Relaxed structures from a DFT study of the gas-phase protolysis RhCl(PF3)2 + N2H4 → Rh(NH2NH)(PF3)2 + HCl

They can include metastable forms and fragments. Learned potentials proposed many of the starting structures.

A free molecule (6 F, 3 H, 2 N, 2 P and 1 Rh atoms, singlet), relaxed in ωB97X-D3(BJ):
14
pbc="F F F"
Rh 0.139 0.27 -0.104
F -1.303 -1.293 -2.52
P -1.181 -1.198 -0.956
F -0.935 -2.72 -0.677
F -2.715 -1.184 -0.632
F 0.445 0.281 3.086
P -0.435 -0.221 1.892
F -1.822 0.258 2.433
F -0.548 -1.72 2.331
N 1.493 1.755 -0.023
H 2.392 1.409 0.308
N 1.352 1.358 -1.373
H 0.973 2.099 -1.95
H 2.145 0.908 -1.815

The reactants' complex (1 Cl, 6 F, 4 H, 2 N, 2 P and 1 Rh atoms, singlet), relaxed in ωB97X-D3(BJ):
16
pbc="F F F"
Rh -0.131 0.211 0.343
Cl 1.195 1.03 2.082
F -0.76 3.318 0.498
P -1.387 1.908 0.655
F -2.044 2.083 2.05
F -2.66 2.122 -0.227
F -0.881 -1.902 -1.885
P -1.312 -0.53 -1.251
F -1.465 0.287 -2.571
F -2.824 -0.855 -1.038
N 1.303 -1.384 0.273
H 1.361 -1.708 1.238
H 1.028 -2.162 -0.317
N 2.568 -0.905 -0.209
H 2.703 0.004 0.227
H 3.306 -1.515 0.132

An intermediate (1 Cl, 6 F, 4 H, 2 N, 2 P and 1 Rh atoms, singlet), relaxed in ωB97X-D3(BJ):
16
pbc="F F F"
Rh 0.065 -0.171 0.02
Cl 0.165 3.608 -0.959
F -1.241 -3.046 -0.545
P -1.377 -1.517 -0.812
F -1.5 -1.556 -2.364
F -2.882 -1.356 -0.454
F -1.843 -0.525 2.577
P -0.426 -0.809 2.003
F -0.327 -2.32 2.372
F 0.429 -0.225 3.168
N 1.109 0.927 -1.378
H 0.655 1.823 -1.718
H 1.839 0.562 -1.979
N 1.55 1.256 -0.068
H 1.248 2.267 0.047
H 2.536 1.082 0.089
